Relaxed surfaces of Zr3SiN (Cmcm)

Miller indices refer to the conventional cell with roughly a = 3.4 Å, b = 11.1 Å, c = 8.7 Å. A slab's termination, or an adsorbate's site, needn't be the most stable one. Unless it was free, the lattice is the bulk crystal's, which may come from another functional.

A (130) slab (10 N, 10 Si and 30 Zr atoms), relaxed in r2SCAN:
50
Lattice="7.6185 0 0 0 8.6036 0 0 0 26.3509" pbc="T T F"
Si 2.038 6.453 7.418
Zr 4.699 6.453 7.788
Zr 7.359 4.814 7.936
Zr 7.359 8.091 7.936
N 5.159 4.304 8.136
N 5.159 8.601 8.136
Si 0.739 2.151 8.342
Zr 2.968 0.44 8.439
Zr 2.968 3.862 8.439
Zr 5.654 2.151 8.638
Si 7.28 6.453 10.065
Zr 2.392 6.453 10.182
Zr 5.106 4.75 10.439
Zr 5.106 8.155 10.439
N 2.846 0.016 10.631
N 2.846 4.286 10.631
Zr 0.6 0.474 10.842
Zr 0.6 3.828 10.842
Zr 3.371 2.151 11.095
Si 6.071 2.151 11.281
Si 4.929 6.453 12.591
Zr 0.023 6.453 12.739
Zr 2.724 4.755 12.898
Zr 2.724 8.15 12.898
N 0.495 0 13.175
N 0.495 4.302 13.175
Zr 5.883 0.453 13.453
Zr 5.883 3.848 13.453
Zr 0.966 2.151 13.612
Si 3.678 2.151 13.76
Si 2.537 6.453 15.07
Zr 5.237 6.453 15.256
Zr 0.389 4.775 15.509
Zr 0.389 8.13 15.509
N 5.761 4.317 15.72
N 5.761 8.588 15.72
Zr 3.502 0.449 15.912
Zr 3.502 3.853 15.912
Zr 6.216 2.151 16.169
Si 1.328 2.151 16.286
Zr 2.954 6.453 17.713
Zr 5.64 4.741 17.911
Zr 5.64 8.164 17.911
Si 0.25 6.453 18.009
N 3.449 0.002 18.215
N 3.449 4.299 18.215
Zr 1.249 0.512 18.415
Zr 1.249 3.79 18.415
Zr 3.909 2.151 18.563
Si 6.57 2.151 18.933

A (130) slab with N2Zr6 beyond the crystal's formula (20 N, 18 Si and 60 Zr atoms), relaxed in r2SCAN:
98
Lattice="8.6036 0 0 0 15.237 0 0 0 26.3509" pbc="T T F"
Si 6.453 13.225 7.402
Zr 6.453 10.564 7.758
Zr 4.815 0.304 7.935
Zr 8.091 0.304 7.935
Zr 6.453 2.964 7.914
Zr 4.765 7.969 7.948
Zr 8.141 7.969 7.948
N 0.003 10.091 8.126
N 4.299 10.091 8.126
N 0.007 2.478 8.152
N 4.294 2.478 8.152
Si 2.151 6.93 8.269
Si 2.151 14.505 8.339
Zr 0.436 12.289 8.427
Zr 3.865 12.289 8.427
Zr 0.569 4.62 8.529
Zr 3.733 4.62 8.529
Zr 2.151 9.611 8.621
Zr 2.151 1.958 8.659
Si 6.453 7.922 10.023
Si 6.453 0.356 10.063
Zr 6.453 5.221 10.092
Zr 6.453 12.859 10.164
Zr 4.75 10.142 10.423
Zr 8.155 10.142 10.423
Zr 4.756 2.517 10.476
Zr 8.149 2.517 10.476
N 0.014 12.403 10.615
N 4.288 12.403 10.615
N 0.023 4.79 10.661
N 4.279 4.79 10.661
Zr 0.481 7.034 10.841
Zr 3.821 7.034 10.841
Zr 0.473 14.649 10.837
Zr 3.829 14.649 10.837
Zr 2.151 11.88 11.077
Zr 2.151 4.241 11.163
Si 2.151 1.544 11.306
Si 2.151 9.186 11.26
Si 6.453 2.679 12.62
Si 6.453 10.299 12.553
Zr 6.453 7.591 12.715
Zr 6.453 15.211 12.743
Zr 4.769 4.893 12.9
Zr 8.137 4.893 12.9
Zr 4.755 12.511 12.88
Zr 8.151 12.511 12.88
N 0 7.124 13.175
N 4.302 7.124 13.175
N 0 14.742 13.175
N 4.302 14.742 13.175
Zr 0.453 1.737 13.471
Zr 3.849 1.737 13.471
Zr 0.467 9.354 13.451
Zr 3.835 9.354 13.451
Zr 2.151 6.657 13.635
Zr 2.151 14.274 13.607
Si 2.151 11.569 13.731
Si 2.151 3.949 13.798
Si 6.453 12.704 15.045
Si 6.453 5.062 15.091
Zr 6.453 10.006 15.188
Zr 6.453 2.368 15.274
Zr 4.783 7.214 15.51
Zr 8.122 7.214 15.51
Zr 4.775 14.836 15.513
Zr 8.131 14.836 15.513
N 4.316 1.845 15.736
N 8.59 1.845 15.736
N 4.325 9.458 15.69
N 8.58 9.458 15.69
Zr 0.449 4.106 15.927
Zr 3.853 4.106 15.927
Zr 0.454 11.731 15.875
Zr 3.848 11.731 15.875
Zr 2.151 1.389 16.187
Si 2.151 6.326 16.327
Zr 2.151 9.027 16.259
Si 2.151 13.892 16.288
Zr 6.453 4.636 17.73
Zr 6.453 12.289 17.692
Zr 4.871 9.628 17.822
Zr 8.035 9.628 17.822
Zr 4.738 1.959 17.924
Zr 8.167 1.959 17.924
Si 6.453 14.98 18.012
Si 6.453 7.318 18.082
N 4.305 4.157 18.224
N 8.601 4.157 18.224
N 4.309 11.77 18.199
N 8.596 11.77 18.199
Zr 0.463 6.279 18.403
Zr 3.839 6.279 18.403
Zr 2.151 11.283 18.437
Zr 0.513 13.944 18.416
Zr 3.789 13.944 18.416
Zr 2.151 3.684 18.592
Si 2.151 1.023 18.949

A (130) slab with Si2Zr6 beyond the crystal's formula (18 N, 20 Si and 60 Zr atoms), relaxed in r2SCAN:
98
Lattice="8.6036 0 0 0 15.237 0 0 0 26.3509" pbc="T T F"
Si 6.422 5.525 7.419
Si 6.406 13.124 7.4
Zr 8.062 0.021 7.803
Zr 6.455 10.473 7.796
Zr 4.783 0.205 7.936
Zr 6.434 2.841 7.871
Zr 4.808 7.845 7.937
Zr 8.097 7.817 7.946
N 4.307 2.433 8.146
N 8.595 10.038 8.141
N 4.294 10.05 8.143
Si 2.147 14.457 8.346
Zr 3.894 4.631 8.431
Zr 0.439 4.722 8.448
Si 2.167 6.863 8.381
Zr 0.419 12.239 8.437
Zr 3.851 12.24 8.439
Zr 2.144 9.56 8.641
Zr 2.177 1.942 8.653
Si 6.512 0.392 9.983
Si 6.446 7.956 10.062
Zr 6.454 5.219 10.187
Zr 6.449 12.865 10.168
Zr 4.75 10.125 10.444
Zr 8.149 10.127 10.445
Zr 4.734 2.502 10.462
Zr 8.185 2.563 10.48
N 4.29 4.77 10.638
N 0.011 12.383 10.633
N 4.286 12.383 10.623
N 0.022 4.797 10.659
Zr 3.833 7.015 10.844
Zr 0.474 14.633 10.825
Zr 3.831 14.629 10.846
Zr 0.471 7.019 10.852
Zr 2.153 4.251 11.078
Zr 2.149 11.87 11.094
Si 2.164 1.535 11.29
Si 2.157 9.167 11.282
Si 6.456 2.694 12.593
Si 6.452 10.311 12.597
Zr 6.448 7.597 12.739
Zr 6.455 15.213 12.72
Zr 4.75 4.895 12.901
Zr 8.153 4.902 12.901
Zr 4.752 12.517 12.895
Zr 8.158 12.517 12.894
N 0 7.124 13.175
N 4.302 7.124 13.175
N 0 14.742 13.175
N 4.302 14.742 13.175
Zr 0.45 9.345 13.45
Zr 3.853 9.353 13.45
Zr 0.445 1.731 13.456
Zr 3.852 1.731 13.455
Zr 2.156 6.651 13.612
Zr 2.149 14.272 13.631
Si 2.152 3.937 13.754
Si 2.148 11.554 13.758
Si 6.447 5.081 15.069
Si 6.439 12.712 15.061
Zr 6.455 2.378 15.257
Zr 6.451 9.997 15.272
Zr 4.77 7.233 15.507
Zr 8.132 7.229 15.498
Zr 4.772 14.856 15.505
Zr 8.129 14.852 15.526
N 4.318 1.865 15.728
N 8.593 1.865 15.718
N 4.314 9.478 15.713
N 8.581 9.451 15.692
Zr 0.454 4.121 15.906
Zr 3.854 4.123 15.906
Zr 0.419 11.684 15.871
Zr 3.869 11.746 15.889
Zr 2.154 1.383 16.183
Zr 2.15 9.028 16.164
Si 2.157 6.291 16.289
Si 2.092 13.856 16.368
Zr 6.459 4.688 17.71
Zr 6.426 12.306 17.697
Zr 4.753 2.008 17.912
Zr 8.185 2.009 17.914
Zr 8.165 9.526 17.903
Zr 4.709 9.617 17.92
Si 6.436 7.385 17.97
Si 6.456 15.028 18.005
N 0.008 4.21 18.209
N 4.31 4.197 18.207
N 4.297 11.815 18.205
Zr 0.507 6.431 18.405
Zr 3.795 6.403 18.414
Zr 3.821 14.042 18.415
Zr 2.17 11.407 18.48
Zr 0.541 14.227 18.548
Zr 2.149 3.775 18.555
Si 2.182 8.723 18.932
Si 2.197 1.123 18.951

A (130) slab with N2Zr6 beyond the crystal's formula (10 N, 8 Si and 30 Zr atoms), relaxed in r2SCAN:
48
Lattice="7.6185 0 0 0 8.6036 0 0 0 26.0395" pbc="T T F"
Zr 7.492 6.453 7.722
Zr 2.474 4.765 7.799
Zr 2.474 8.14 7.799
N 0.372 0.013 7.984
N 0.372 4.289 7.984
Si 3.54 2.151 8.107
Zr 5.844 0.569 8.359
Zr 5.844 3.733 8.359
Zr 0.875 2.151 8.488
Si 2.548 6.453 9.871
Zr 5.253 6.453 9.912
Zr 0.34 4.756 10.303
Zr 0.34 8.149 10.303
N 5.686 0.023 10.487
N 5.686 4.279 10.487
Zr 3.441 0.482 10.683
Zr 3.441 3.82 10.683
Zr 6.233 2.151 10.989
Si 1.306 2.151 11.129
Si 0.199 6.453 12.425
Zr 2.899 6.453 12.565
Zr 5.598 4.769 12.726
Zr 5.598 8.137 12.726
N 3.364 0 13.02
N 3.364 4.302 13.02
Zr 1.129 0.467 13.314
Zr 1.129 3.835 13.314
Zr 3.828 2.151 13.474
Si 6.528 2.151 13.615
Si 5.422 6.453 14.91
Zr 0.495 6.453 15.05
Zr 3.286 4.784 15.356
Zr 3.286 8.122 15.356
N 1.042 4.325 15.552
N 1.042 8.581 15.552
Zr 6.387 0.454 15.737
Zr 6.387 3.848 15.737
Zr 1.474 2.151 16.128
Si 4.18 2.151 16.168
Zr 5.853 6.453 17.552
Zr 0.883 4.871 17.681
Zr 0.883 8.035 17.681
Si 3.187 6.453 17.932
N 6.356 4.315 18.055
N 6.356 8.59 18.055
Zr 4.254 0.464 18.24
Zr 4.254 3.838 18.24
Zr 6.854 2.151 18.317

A (130) slab with N2Zr6 beyond the crystal's formula (20 N, 18 Si and 60 Zr atoms), relaxed in r2SCAN:
98
Lattice="8.6036 0 0 0 15.237 0 0 0 26.3509" pbc="T T F"
Si 6.453 5.641 7.41
Si 6.453 13.205 7.412
Zr 6.453 2.993 7.765
Zr 6.453 10.582 7.803
Zr 4.816 7.928 7.944
Zr 8.089 7.928 7.944
Zr 4.956 0.312 7.959
Zr 7.95 0.312 7.959
N 4.306 2.484 8.109
N 8.6 2.484 8.109
N 4.305 10.149 8.166
N 8.6 10.149 8.166
Si 2.151 6.925 8.324
Zr 0.461 4.67 8.426
Zr 3.841 4.67 8.426
Zr 0.439 12.312 8.451
Zr 3.863 12.312 8.451
Zr 2.151 1.973 8.575
Zr 2.151 9.633 8.654
Si 6.453 0.339 10.133
Si 6.453 7.978 10.075
Zr 6.453 5.235 10.16
Zr 6.453 12.853 10.192
Zr 4.746 2.516 10.418
Zr 8.16 2.516 10.418
Zr 4.748 10.158 10.457
Zr 8.158 10.158 10.457
N 0.019 4.789 10.614
N 4.283 4.789 10.614
N 0.019 12.411 10.649
N 4.283 12.411 10.649
Zr 0.476 7.034 10.839
Zr 3.826 7.034 10.839
Zr 0.451 14.641 10.875
Zr 3.851 14.641 10.875
Zr 2.151 4.242 11.067
Zr 2.151 11.881 11.109
Si 2.151 1.539 11.213
Si 2.151 9.177 11.294
Si 6.453 2.694 12.572
Si 6.453 10.307 12.614
Zr 6.453 7.598 12.746
Zr 6.453 15.214 12.755
Zr 4.754 4.894 12.882
Zr 8.152 4.894 12.882
Zr 4.765 12.501 12.917
Zr 8.14 12.501 12.917
N 0 7.124 13.175
N 4.302 7.124 13.175
N 0 14.742 13.175
N 4.302 14.742 13.175
Zr 0.463 1.747 13.434
Zr 3.839 1.747 13.434
Zr 0.452 9.354 13.469
Zr 3.85 9.354 13.469
Zr 2.151 6.65 13.605
Zr 2.151 14.27 13.595
Si 2.151 3.941 13.737
Si 2.151 11.554 13.779
Si 6.453 5.071 15.057
Si 6.453 12.709 15.138
Zr 6.453 2.367 15.242
Zr 6.453 10.006 15.283
Zr 4.778 7.214 15.512
Zr 8.128 7.214 15.512
Zr 4.753 14.844 15.475
Zr 8.152 14.844 15.475
N 4.32 1.836 15.701
N 8.585 1.836 15.701
N 4.321 9.459 15.737
N 8.585 9.459 15.737
Zr 0.446 4.09 15.894
Zr 3.856 4.09 15.894
Zr 0.444 11.732 15.933
Zr 3.858 11.732 15.933
Zr 2.151 1.395 16.159
Zr 2.151 9.012 16.191
Si 2.151 13.909 16.218
Si 2.151 6.269 16.276
Zr 6.453 4.614 17.697
Zr 6.453 12.275 17.776
Zr 4.741 1.936 17.9
Zr 8.165 1.936 17.9
Zr 4.763 9.577 17.925
Zr 8.142 9.577 17.925
Si 6.453 7.323 18.027
N 0.003 4.099 18.185
N 4.298 4.099 18.185
N 0.004 11.763 18.242
N 4.298 11.763 18.242
Zr 0.515 6.319 18.406
Zr 3.787 6.319 18.406
Zr 0.654 13.936 18.392
Zr 3.648 13.936 18.392
Zr 2.151 3.666 18.548
Zr 2.151 11.254 18.586
Si 2.151 1.042 18.938
Si 2.151 8.607 18.941
